Relaxed structures from a DFT study of interstitial N at the Σ5 (210)[001] symmetric tilt grain boundary in CsCl-type RuAl

They can include metastable forms and reference structures, such as a clean host or a free molecule. Learned potentials proposed many of the starting structures, and made any amorphous part.

A periodic cell (Al102NRu102), relaxed in r2SCAN with the first 36 atoms held:
205
Lattice="8.9491 0 0 0 13.3405 0 0 0 23.1187" pbc="T T T"
Al 1.492 8.792 0.239
Al 4.475 8.792 0.239
Al 7.458 8.792 0.239
Ru 0 10.866 0.193
Ru 2.983 10.866 0.193
Ru 5.966 10.866 0.193
Al 1.492 2.019 0.323
Al 4.475 2.019 0.323
Al 7.458 2.019 0.323
Ru 0 4.009 0.529
Ru 2.983 4.009 0.529
Ru 5.966 4.009 0.529
Al 1.492 5.805 1.626
Al 4.475 5.805 1.626
Al 7.458 5.805 1.626
Al 1.492 12.457 1.63
Al 4.475 12.457 1.63
Al 7.458 12.457 1.63
Ru 0 7.885 1.984
Ru 2.983 7.885 1.984
Ru 5.966 7.885 1.984
Al 1.492 3.628 21.249
Al 4.475 3.628 21.249
Al 7.458 3.628 21.249
Ru 0 8.159 21.508
Ru 2.983 8.159 21.508
Ru 5.966 8.159 21.508
Ru 0 1.497 21.608
Ru 2.983 1.497 21.608
Ru 5.966 1.497 21.608
Al 1.492 12.789 22.153
Al 4.475 12.789 22.153
Al 7.458 12.789 22.153
Ru 1.492 6.187 22.344
Ru 4.475 6.187 22.344
Ru 7.458 6.187 22.344
Ru 0 1.165 2.048
Ru 2.983 1.166 2.049
Ru 5.966 1.166 2.049
Al 1.492 3.218 2.71
Al 4.475 3.219 2.709
Al 7.458 3.218 2.709
Al 1.494 9.861 2.734
Al 4.475 9.856 2.744
Al 7.456 9.861 2.734
Ru 0.001 5.164 3.461
Ru 2.983 5.166 3.462
Ru 5.967 5.166 3.462
Ru 0.001 11.794 3.459
Ru 2.984 11.794 3.46
Ru 5.966 11.794 3.46
Al 1.492 0.489 4.09
Al 4.475 0.49 4.089
Al 7.458 0.489 4.089
Al 1.488 7.2 4.055
Al 4.475 7.204 4.055
Al 7.462 7.2 4.055
Ru 0 2.486 4.696
Ru 2.984 2.487 4.699
Ru 5.967 2.487 4.699
Ru 0.001 9.17 4.719
Ru 2.977 9.167 4.726
Ru 5.973 9.167 4.725
Al 1.491 4.455 5.443
Al 4.475 4.454 5.442
Al 7.458 4.455 5.443
Al 1.491 11.109 5.516
Al 4.475 11.101 5.518
Al 7.459 11.109 5.516
Ru 0 6.498 6.045
Ru 2.981 6.5 6.041
Ru 5.969 6.5 6.041
Ru 0.001 13.131 6.07
Ru 2.986 13.127 6.071
Ru 5.965 13.127 6.07
Al 1.501 1.805 6.687
Al 4.475 1.812 6.693
Al 7.449 1.805 6.688
Al 1.464 8.491 6.709
Al 4.476 8.491 6.685
Al 7.486 8.49 6.709
Ru 0 3.766 7.42
Ru 2.983 3.788 7.431
Ru 5.966 3.788 7.43
Ru 0 10.416 7.543
Ru 2.98 10.39 7.552
Ru 5.971 10.39 7.551
Al 4.476 5.813 7.946
Al 1.491 5.82 7.955
Al 7.458 5.82 7.956
Al 1.491 12.481 8.031
Al 4.476 12.479 8.03
Al 7.459 12.481 8.031
Ru 0.001 1.165 8.715
Ru 2.983 1.16 8.718
Ru 5.967 1.16 8.718
Ru 0 7.779 8.835
Ru 3.007 7.798 8.751
Ru 5.944 7.798 8.754
Al 1.489 3.078 9.448
Al 7.462 3.078 9.448
Al 4.475 3.072 9.454
Al 1.475 9.697 9.691
Al 4.476 9.719 9.68
Al 7.475 9.696 9.692
Ru 0.001 5.179 9.9
Ru 2.997 5.17 9.932
Ru 5.954 5.169 9.934
Ru 0.001 11.843 10.048
Ru 2.982 11.834 10.036
Ru 5.968 11.833 10.036
Al 1.494 0.545 10.585
Al 4.475 0.539 10.585
Al 7.456 0.545 10.585
Ru 4.475 7.156 10.744
Ru 1.634 7.177 10.848
Ru 7.318 7.173 10.851
N 0.004 6.263 11.629
Ru 2.983 2.448 11.736
Ru 5.965 2.448 11.736
Ru 0 2.477 11.73
Al 1.498 4.514 11.799
Al 4.475 4.53 11.795
Al 7.451 4.513 11.799
Al 1.498 11.339 11.881
Al 4.474 11.336 11.879
Al 7.452 11.339 11.881
Ru 2.983 9.336 12.06
Ru 5.966 9.338 12.06
Ru 0 9.378 12.111
Al 1.489 0.886 13.191
Al 4.474 0.884 13.189
Al 7.459 0.886 13.191
Al 1.488 7.566 13.229
Al 4.475 7.551 13.172
Al 7.459 7.568 13.23
Ru 2.975 5.475 13.526
Ru 5.975 5.475 13.525
Ru 0 5.431 13.602
Ru 0 12.177 13.613
Ru 2.984 12.176 13.617
Ru 5.964 12.176 13.616
Al 1.502 3.482 14.323
Al 4.475 3.489 14.301
Al 7.447 3.482 14.322
Al 1.491 10.132 14.279
Al 4.474 10.133 14.279
Al 7.458 10.132 14.28
Ru -0.001 1.545 15.03
Ru 2.984 1.543 15.026
Ru 5.964 1.543 15.025
Ru 0 8.176 15.043
Ru 2.992 8.184 15.036
Ru 5.957 8.184 15.036
Al 1.495 6.135 15.635
Al 4.475 6.142 15.615
Al 7.454 6.135 15.635
Al 1.489 12.849 15.658
Al 4.474 12.849 15.66
Al 7.46 12.849 15.658
Ru 0 4.161 16.302
Ru 2.987 4.175 16.287
Ru 5.963 4.175 16.287
Ru 0 10.852 16.274
Ru 2.982 10.854 16.27
Ru 5.966 10.854 16.271
Al 1.496 8.885 17.02
Al 4.475 8.889 17.023
Al 7.454 8.885 17.02
Al 1.496 2.229 17.09
Al 4.474 2.23 17.085
Al 7.453 2.229 17.09
Ru 0 0.207 17.642
Ru 2.983 0.206 17.641
Ru 5.966 0.207 17.641
Ru 0.001 6.84 17.619
Ru 2.985 6.837 17.614
Ru 5.965 6.837 17.615
Al 1.494 4.847 18.268
Al 4.475 4.847 18.267
Al 7.457 4.847 18.268
Al 1.492 11.523 18.264
Al 4.475 11.523 18.263
Al 7.457 11.523 18.263
Ru 0 9.546 19.004
Ru 2.983 9.546 19.005
Ru 5.966 9.546 19.005
Ru 0 2.941 19.125
Ru 2.984 2.941 19.116
Ru 5.966 2.941 19.116
Al 1.493 7.519 19.529
Al 4.475 7.52 19.529
Al 7.457 7.519 19.529
Al 1.492 0.858 19.6
Al 4.475 0.859 19.599
Al 7.457 0.858 19.6
Ru 0 12.173 20.287
Ru 2.983 12.174 20.287
Ru 5.966 12.173 20.287
Ru 0 5.551 20.364
Ru 2.983 5.554 20.365
Ru 5.966 5.554 20.365
Al 1.492 10.258 21.025
Al 4.475 10.258 21.026
Al 7.458 10.258 21.025

A periodic cell (Al102NRu102), relaxed in r2SCAN with the first 36 atoms held:
205
Lattice="8.9491 0 0 0 13.3405 0 0 0 23.1187" pbc="T T T"
Al 1.492 8.792 0.239
Al 4.475 8.792 0.239
Al 7.458 8.792 0.239
Ru 0 10.866 0.193
Ru 2.983 10.866 0.193
Ru 5.966 10.866 0.193
Al 1.492 2.019 0.323
Al 4.475 2.019 0.323
Al 7.458 2.019 0.323
Ru 0 4.009 0.529
Ru 2.983 4.009 0.529
Ru 5.966 4.009 0.529
Al 1.492 5.805 1.626
Al 4.475 5.805 1.626
Al 7.458 5.805 1.626
Al 1.492 12.457 1.63
Al 4.475 12.457 1.63
Al 7.458 12.457 1.63
Ru 0 7.885 1.984
Ru 2.983 7.885 1.984
Ru 5.966 7.885 1.984
Al 1.492 3.628 21.249
Al 4.475 3.628 21.249
Al 7.458 3.628 21.249
Ru 0 8.159 21.508
Ru 2.983 8.159 21.508
Ru 5.966 8.159 21.508
Ru 0 1.497 21.608
Ru 2.983 1.497 21.608
Ru 5.966 1.497 21.608
Al 1.492 12.789 22.153
Al 4.475 12.789 22.153
Al 7.458 12.789 22.153
Ru 1.492 6.187 22.344
Ru 4.475 6.187 22.344
Ru 7.458 6.187 22.344
Ru 0 1.165 2.046
Ru 2.983 1.165 2.046
Ru 5.966 1.165 2.044
Al 1.492 3.218 2.709
Al 4.476 3.219 2.708
Al 7.457 3.219 2.709
Al 1.492 9.85 2.754
Al 4.473 9.846 2.758
Al 7.46 9.846 2.758
Ru 2.986 11.792 3.448
Ru 5.966 11.788 3.448
Ru 8.947 11.792 3.447
Ru 0.001 5.164 3.463
Ru 2.983 5.164 3.463
Ru 5.966 5.166 3.464
Al 1.492 0.488 4.083
Al 4.481 0.489 4.079
Al 7.452 0.489 4.079
Al 1.492 7.199 4.063
Al 4.471 7.2 4.061
Al 7.461 7.2 4.061
Ru 2.985 2.484 4.694
Ru 5.966 2.484 4.696
Ru 8.948 2.484 4.694
Ru 5.967 9.151 4.738
Ru 0.002 9.163 4.758
Ru 2.982 9.164 4.758
Al 1.492 4.447 5.444
Al 4.476 4.446 5.444
Al 7.457 4.446 5.444
Al 1.492 11.131 5.461
Al 4.494 11.113 5.492
Al 7.439 11.114 5.492
Ru 2.986 6.482 6.053
Ru 5.966 6.487 6.052
Ru 8.945 6.482 6.054
Ru 2.996 13.135 6.054
Ru 5.966 13.137 6.067
Ru 8.938 13.134 6.054
Al 1.492 1.822 6.683
Al 4.475 1.815 6.691
Al 7.458 1.814 6.691
Al 1.492 8.429 6.732
Al 4.479 8.455 6.731
Al 7.454 8.454 6.731
Ru 0.001 3.782 7.431
Ru 2.982 3.782 7.431
Ru 5.966 3.777 7.429
Ru 2.993 10.392 7.498
Ru 8.938 10.392 7.498
Ru 5.966 10.377 7.553
Al 1.492 5.801 7.974
Al 4.48 5.793 7.969
Al 7.452 5.793 7.97
Al 4.487 12.485 8.02
Al 7.445 12.485 8.019
Al 1.492 12.623 7.954
Ru 5.966 1.149 8.721
Ru 2.989 1.159 8.723
Ru 8.944 1.159 8.723
Ru 2.996 7.731 8.84
Ru 5.966 7.75 8.838
Ru 8.935 7.731 8.84
N 1.491 10.918 8.825
Al 1.492 3.06 9.45
Al 4.483 3.059 9.454
Al 7.449 3.059 9.455
Al 4.487 9.658 9.718
Al 7.446 9.658 9.718
Ru 5.967 5.138 9.949
Ru 8.943 5.125 9.95
Ru 2.99 5.126 9.95
Al 1.492 9.436 9.954
Ru 2.997 11.826 10.046
Ru 5.967 11.818 10.044
Ru 8.937 11.825 10.046
Al 4.476 0.533 10.597
Al 7.457 0.533 10.597
Al 1.492 0.553 10.602
Ru 4.48 7.08 10.819
Ru 7.452 7.08 10.819
Ru 1.49 7.02 10.864
Ru 2.986 2.443 11.742
Ru 5.966 2.439 11.737
Ru 8.946 2.443 11.741
Al 1.492 4.492 11.806
Al 4.479 4.512 11.809
Al 7.454 4.512 11.809
Al 1.492 11.336 11.924
Al 4.484 11.318 11.897
Al 7.448 11.318 11.897
Ru 2.992 9.349 12.11
Ru 5.966 9.324 12.089
Ru 8.94 9.348 12.109
Al 1.491 0.885 13.203
Al 4.479 0.889 13.201
Al 7.453 0.889 13.201
Al 4.469 7.537 13.198
Al 7.463 7.537 13.198
Al 1.492 7.553 13.208
Ru 0.004 5.455 13.537
Ru 2.979 5.455 13.537
Ru 5.967 5.454 13.546
Ru 2.991 12.179 13.628
Ru 5.966 12.18 13.628
Ru 8.94 12.179 13.628
Al 1.492 3.484 14.32
Al 4.472 3.487 14.319
Al 7.46 3.487 14.319
Al 1.492 10.123 14.29
Al 4.478 10.121 14.287
Al 7.455 10.121 14.287
Ru 2.984 1.546 15.033
Ru 5.966 1.548 15.037
Ru 8.948 1.546 15.032
Ru 0 8.175 15.042
Ru 2.984 8.175 15.042
Ru 5.966 8.173 15.034
Al 1.492 6.138 15.622
Al 4.474 6.138 15.621
Al 7.46 6.138 15.621
Al 1.492 12.849 15.663
Al 4.475 12.852 15.669
Al 7.457 12.852 15.669
Ru 0.001 4.175 16.293
Ru 2.984 4.175 16.293
Ru 5.967 4.174 16.293
Ru 2.985 10.854 16.275
Ru 5.966 10.853 16.276
Ru 8.948 10.855 16.274
Al 1.492 8.885 17.02
Al 4.476 8.883 17.018
Al 7.457 8.883 17.018
Al 1.492 2.232 17.089
Al 4.474 2.233 17.091
Al 7.459 2.233 17.091
Ru 0.001 0.209 17.646
Ru 2.982 0.209 17.646
Ru 5.966 0.208 17.646
Ru 0 6.835 17.618
Ru 2.984 6.835 17.619
Ru 5.967 6.835 17.617
Al 1.492 4.847 18.269
Al 4.475 4.847 18.27
Al 7.458 4.847 18.27
Al 1.492 11.522 18.264
Al 4.474 11.523 18.266
Al 7.458 11.523 18.266
Ru 0 9.546 19.005
Ru 2.984 9.545 19.005
Ru 5.967 9.545 19.005
Ru 0.001 2.943 19.117
Ru 2.983 2.943 19.117
Ru 5.967 2.943 19.117
Al 1.492 7.52 19.529
Al 4.475 7.519 19.529
Al 7.458 7.519 19.529
Al 1.492 0.86 19.602
Al 4.474 0.86 19.601
Al 7.458 0.86 19.601
Ru 0.001 12.173 20.288
Ru 2.983 12.173 20.288
Ru 5.966 12.173 20.288
Ru 0.001 5.553 20.366
Ru 2.983 5.553 20.366
Ru 5.967 5.553 20.366
Al 1.492 10.258 21.026
Al 4.475 10.258 21.027
Al 7.458 10.258 21.027

A slab (Al102NRu102, net moment 0.4 μB), relaxed in r2SCAN with the first 36 atoms held:
205
Lattice="8.9491 0 0 0 13.3405 0 0 0 34.93" pbc="T T F"
Al 1.495 3.651 14.6
Al 4.478 3.651 14.6
Al 7.461 3.651 14.6
Ru 0.003 8.196 14.879
Ru 2.986 8.196 14.879
Ru 5.969 8.196 14.879
Ru 0.003 1.522 14.97
Ru 2.986 1.522 14.97
Ru 5.969 1.522 14.97
Al 1.495 12.817 15.51
Al 4.478 12.817 15.51
Al 7.461 12.817 15.51
Ru 1.495 6.225 15.707
Ru 4.478 6.225 15.707
Ru 7.461 6.225 15.707
Ru 0.003 10.901 16.637
Ru 2.986 10.901 16.637
Ru 5.969 10.901 16.637
Al 1.495 8.833 16.731
Al 4.478 8.833 16.731
Al 7.461 8.833 16.731
Al 1.495 2.046 16.805
Al 4.478 2.046 16.805
Al 7.461 2.046 16.805
Ru 0.003 4.036 16.999
Ru 2.986 4.036 16.999
Ru 5.969 4.036 16.999
Al 1.495 5.83 18.106
Al 4.478 5.83 18.106
Al 7.461 5.83 18.106
Al 1.495 12.474 18.094
Al 4.478 12.474 18.094
Al 7.461 12.474 18.094
Ru 0.003 7.904 18.471
Ru 2.986 7.904 18.471
Ru 5.969 7.904 18.471
Al 1.494 0.699 6.54
Al 4.478 0.699 6.54
Al 7.461 0.699 6.54
Al 1.495 7.336 6.501
Al 4.478 7.336 6.501
Al 7.461 7.336 6.501
Ru 0.003 5.449 7.019
Ru 2.986 5.449 7.019
Ru 5.969 5.449 7.019
Ru 0.003 12.149 7.021
Ru 2.986 12.149 7.021
Ru 5.969 12.149 7.021
Al 1.495 3.527 7.737
Al 4.478 3.527 7.737
Al 7.461 3.527 7.737
Al 1.495 10.203 7.707
Al 4.478 10.203 7.707
Al 7.461 10.203 7.707
Ru 0.003 1.567 8.327
Ru 2.986 1.567 8.327
Ru 5.969 1.567 8.327
Ru 0.003 8.224 8.272
Ru 2.986 8.224 8.272
Ru 5.969 8.224 8.272
Al 1.495 6.177 9.002
Al 4.478 6.177 9.002
Al 7.461 6.177 9.002
Al 1.495 12.86 9.025
Al 4.478 12.86 9.025
Al 7.461 12.86 9.025
Ru 0.003 4.186 9.703
Ru 2.986 4.186 9.703
Ru 5.969 4.186 9.703
Ru 0.003 10.868 9.675
Ru 2.986 10.868 9.675
Ru 5.969 10.868 9.675
Al 1.495 8.878 10.322
Al 4.478 8.878 10.322
Al 7.461 8.878 10.322
Al 1.495 2.233 10.421
Al 4.478 2.233 10.421
Al 7.461 2.233 10.421
Ru 0.004 0.225 11
Ru 2.986 0.225 11
Ru 5.97 0.225 11
Ru 0.004 6.862 10.974
Ru 2.987 6.862 10.974
Ru 5.97 6.862 10.974
Al 1.495 4.878 11.65
Al 4.478 4.878 11.65
Al 7.461 4.878 11.65
Al 1.495 11.549 11.641
Al 4.478 11.549 11.64
Al 7.461 11.549 11.641
Ru 0.004 9.561 12.336
Ru 2.986 9.561 12.336
Ru 5.97 9.561 12.336
Ru 0.004 2.964 12.468
Ru 2.987 2.963 12.469
Ru 5.97 2.963 12.469
Al 1.495 7.555 12.891
Al 4.478 7.555 12.891
Al 7.461 7.555 12.891
Al 1.495 0.893 12.957
Al 4.478 0.892 12.957
Al 7.461 0.893 12.957
Ru 0.003 12.207 13.645
Ru 2.986 12.207 13.644
Ru 5.969 12.207 13.644
Ru 0.003 5.592 13.729
Ru 2.986 5.592 13.729
Ru 5.97 5.592 13.729
Al 1.495 10.283 14.362
Al 4.478 10.283 14.362
Al 7.461 10.283 14.362
Ru 0.003 1.187 18.532
Ru 2.986 1.186 18.531
Ru 5.97 1.186 18.531
Al 1.496 3.241 19.195
Al 4.478 3.24 19.196
Al 7.46 3.241 19.195
Al 1.494 9.858 19.263
Al 4.478 9.856 19.267
Al 7.461 9.858 19.262
Ru 0.004 5.191 19.945
Ru 2.987 5.191 19.944
Ru 5.969 5.191 19.944
Ru 0.004 11.81 19.917
Ru 2.986 11.81 19.917
Ru 5.97 11.81 19.918
Al 1.495 0.504 20.572
Al 4.478 0.504 20.572
Al 7.462 0.504 20.571
Al 1.492 7.21 20.563
Al 4.478 7.212 20.562
Al 7.464 7.21 20.563
Ru 0.004 2.509 21.183
Ru 2.986 2.507 21.184
Ru 5.97 2.507 21.184
Ru 0.003 9.164 21.244
Ru 2.983 9.163 21.241
Ru 5.974 9.164 21.241
Al 1.495 4.49 21.915
Al 4.478 4.489 21.916
Al 7.462 4.49 21.915
Al 1.493 11.141 21.945
Al 4.478 11.141 21.944
Al 7.464 11.141 21.946
Ru 0.004 6.514 22.583
Ru 2.983 6.52 22.573
Ru 5.973 6.52 22.573
Ru 0.004 13.147 22.557
Ru 2.985 13.15 22.556
Ru 5.972 13.15 22.556
Al 1.489 1.83 23.171
Al 4.479 1.83 23.173
Al 7.468 1.83 23.172
Al 4.479 8.494 23.244
Al 1.481 8.487 23.268
Al 7.475 8.487 23.269
Ru 0.004 3.826 23.887
Ru 2.98 3.82 23.883
Ru 5.976 3.82 23.883
Ru 2.983 10.456 23.938
Ru 5.975 10.457 23.938
Ru 0.004 10.451 23.953
Al 1.499 5.847 24.517
Al 4.479 5.824 24.494
Al 7.458 5.847 24.517
Al 4.479 12.473 24.547
Al 1.491 12.465 24.555
Al 7.467 12.465 24.555
Ru 0.005 1.125 25.159
Ru 2.98 1.122 25.154
Ru 5.978 1.122 25.155
Ru 3.015 7.786 25.368
Ru 5.942 7.787 25.367
Ru 0.005 7.771 25.45
Al 1.486 3.072 25.838
Al 4.479 3.051 25.814
Al 7.472 3.072 25.838
Al 1.491 9.855 25.934
Al 4.48 9.874 25.907
Al 7.467 9.854 25.935
Ru 0.004 5.123 26.46
Ru 3.003 5.109 26.462
Ru 5.956 5.109 26.462
Ru 2.99 11.917 26.628
Ru 5.97 11.917 26.629
Ru 0.005 11.929 26.653
Al 1.498 0.574 27.175
Al 4.479 0.562 27.156
Al 7.462 0.574 27.176
Ru 4.478 7.083 27.356
Ru 1.667 7.041 27.482
Ru 7.291 7.041 27.481
Ru 3.004 2.531 27.837
Ru 5.953 2.531 27.837
Ru 0.006 2.529 27.854
Ru 0.008 9.18 27.943
Ru 3.031 9.154 27.876
Ru 5.928 9.154 27.878
N 0.003 7.27 28.329
Al 1.509 4.434 28.36
Al 7.45 4.432 28.36
Al 4.48 4.473 28.374
Al 1.529 11.088 28.405
Al 4.48 11.106 28.41
Al 7.432 11.085 28.405

A slab (Al102NRu102, net moment 1.4 μB), relaxed in r2SCAN with the first 36 atoms held:
205
Lattice="8.9491 0 0 0 13.3405 0 0 0 34.93" pbc="T T F"
Al 1.495 3.651 14.6
Al 4.478 3.651 14.6
Al 7.461 3.651 14.6
Ru 0.003 8.196 14.879
Ru 2.986 8.196 14.879
Ru 5.969 8.196 14.879
Ru 0.003 1.522 14.97
Ru 2.986 1.522 14.97
Ru 5.969 1.522 14.97
Al 1.495 12.817 15.51
Al 4.478 12.817 15.51
Al 7.461 12.817 15.51
Ru 1.495 6.225 15.707
Ru 4.478 6.225 15.707
Ru 7.461 6.225 15.707
Ru 0.003 10.901 16.637
Ru 2.986 10.901 16.637
Ru 5.969 10.901 16.637
Al 1.495 8.833 16.731
Al 4.478 8.833 16.731
Al 7.461 8.833 16.731
Al 1.495 2.046 16.805
Al 4.478 2.046 16.805
Al 7.461 2.046 16.805
Ru 0.003 4.036 16.999
Ru 2.986 4.036 16.999
Ru 5.969 4.036 16.999
Al 1.495 5.83 18.106
Al 4.478 5.83 18.106
Al 7.461 5.83 18.106
Al 1.495 12.474 18.094
Al 4.478 12.474 18.094
Al 7.461 12.474 18.094
Ru 0.003 7.904 18.471
Ru 2.986 7.904 18.471
Ru 5.969 7.904 18.471
Al 1.495 0.699 6.54
Al 4.478 0.699 6.54
Al 7.461 0.699 6.54
Al 1.495 7.336 6.501
Al 4.478 7.336 6.501
Al 7.461 7.336 6.501
Ru 0.003 5.449 7.019
Ru 2.986 5.449 7.019
Ru 5.969 5.449 7.019
Ru 0.003 12.149 7.021
Ru 2.986 12.149 7.021
Ru 5.969 12.149 7.021
Al 1.495 3.527 7.738
Al 4.478 3.527 7.738
Al 7.461 3.527 7.738
Al 1.495 10.203 7.706
Al 4.478 10.203 7.706
Al 7.461 10.203 7.706
Ru 0.003 1.567 8.327
Ru 2.986 1.567 8.327
Ru 5.969 1.567 8.327
Ru 0.003 8.224 8.272
Ru 2.986 8.224 8.272
Ru 5.969 8.224 8.272
Al 1.495 6.177 9.001
Al 4.478 6.177 9.001
Al 7.461 6.177 9.001
Al 1.495 12.86 9.025
Al 4.478 12.86 9.025
Al 7.461 12.86 9.025
Ru 0.003 4.186 9.704
Ru 2.986 4.186 9.704
Ru 5.969 4.186 9.704
Ru 0.003 10.868 9.674
Ru 2.986 10.868 9.674
Ru 5.969 10.868 9.674
Al 1.495 8.878 10.322
Al 4.478 8.878 10.322
Al 7.461 8.878 10.322
Al 1.495 2.233 10.421
Al 4.478 2.233 10.421
Al 7.461 2.233 10.421
Ru 0.003 0.225 11
Ru 2.986 0.225 11
Ru 5.97 0.225 11
Ru 0.004 6.862 10.974
Ru 2.987 6.862 10.974
Ru 5.97 6.862 10.974
Al 4.478 4.878 11.65
Al 7.461 4.878 11.65
Al 1.495 11.549 11.64
Al 4.478 11.549 11.64
Al 7.461 11.549 11.64
Al 1.495 4.878 11.65
Ru 0.003 9.561 12.336
Ru 2.987 9.561 12.336
Ru 5.97 9.561 12.336
Ru 0.004 2.963 12.469
Ru 2.987 2.963 12.469
Ru 5.97 2.963 12.469
Al 1.495 7.556 12.891
Al 4.478 7.555 12.891
Al 7.461 7.555 12.891
Al 1.495 0.892 12.957
Al 4.478 0.892 12.957
Al 7.461 0.892 12.957
Ru 0.003 12.207 13.644
Ru 2.986 12.207 13.644
Ru 5.969 12.207 13.645
Ru 0.003 5.592 13.73
Ru 2.987 5.592 13.73
Ru 5.97 5.592 13.73
Al 1.495 10.282 14.361
Al 4.478 10.282 14.361
Al 7.461 10.282 14.361
Ru 0.004 1.185 18.533
Ru 2.986 1.186 18.533
Ru 5.969 1.186 18.534
Al 1.495 3.237 19.197
Al 4.477 3.236 19.2
Al 7.461 3.236 19.2
Al 1.495 9.865 19.255
Al 4.478 9.865 19.253
Al 7.461 9.865 19.253
Ru 0.005 5.189 19.941
Ru 2.985 5.189 19.941
Ru 5.97 5.188 19.941
Ru 0.004 11.816 19.922
Ru 2.987 11.816 19.922
Ru 5.97 11.815 19.919
Al 1.495 0.501 20.583
Al 4.476 0.503 20.582
Al 7.463 0.503 20.582
Al 1.495 7.212 20.558
Al 4.477 7.212 20.557
Al 7.462 7.212 20.557
Ru 0.006 2.502 21.192
Ru 2.983 2.502 21.192
Ru 5.969 2.502 21.194
Ru 0.002 9.17 21.228
Ru 2.988 9.17 21.228
Ru 5.97 9.171 21.23
Al 1.495 4.486 21.916
Al 4.473 4.487 21.906
Al 7.466 4.487 21.906
Al 1.495 11.147 21.948
Al 4.477 11.147 21.947
Al 7.463 11.147 21.947
Ru 0.005 6.521 22.566
Ru 2.985 6.521 22.566
Ru 5.97 6.518 22.56
Ru 0.005 13.148 22.578
Ru 2.985 13.148 22.578
Ru 5.97 13.147 22.569
Al 1.495 1.816 23.206
Al 4.471 1.815 23.195
Al 7.468 1.816 23.195
Al 1.495 8.497 23.226
Al 4.481 8.497 23.231
Al 7.458 8.497 23.23
Ru 2.99 3.81 23.878
Ru 5.969 3.819 23.864
Ru 8.948 3.81 23.878
Ru 0.004 10.452 23.94
Ru 2.986 10.452 23.94
Ru 5.97 10.46 23.943
Al 1.495 5.822 24.493
Al 4.479 5.831 24.483
Al 7.459 5.832 24.483
Al 1.495 12.477 24.577
Al 4.47 12.476 24.573
Al 7.47 12.476 24.573
Ru 0.006 1.147 25.243
Ru 2.985 1.147 25.243
Ru 5.97 1.117 25.183
Ru 0.005 7.78 25.366
Ru 2.986 7.781 25.366
Ru 5.97 7.786 25.371
Al 1.496 3.1 25.817
Al 4.52 3.084 25.819
Al 7.42 3.085 25.819
Al 1.496 9.848 25.916
Al 4.485 9.847 25.92
Al 7.455 9.847 25.92
Ru 3.005 5.103 26.455
Ru 5.97 5.144 26.451
Ru 8.935 5.104 26.454
Ru 3.003 11.869 26.645
Ru 8.939 11.869 26.645
Ru 5.971 11.897 26.66
Al 1.496 0.422 27.199
Al 4.496 0.564 27.194
Al 7.445 0.564 27.195
Ru 4.455 7.086 27.34
Ru 7.485 7.086 27.34
Ru 1.496 7.102 27.353
Ru 0.072 2.578 27.947
Ru 2.919 2.577 27.947
Ru 5.97 2.556 27.878
Ru 0.012 9.123 27.893
Ru 2.981 9.124 27.894
Ru 5.97 9.107 27.89
Al 1.496 4.705 28.348
Al 4.515 4.528 28.372
Al 7.426 4.529 28.372
Al 4.479 11.045 28.43
Al 7.462 11.045 28.43
Al 1.496 11.058 28.423
N 1.495 1.694 28.738
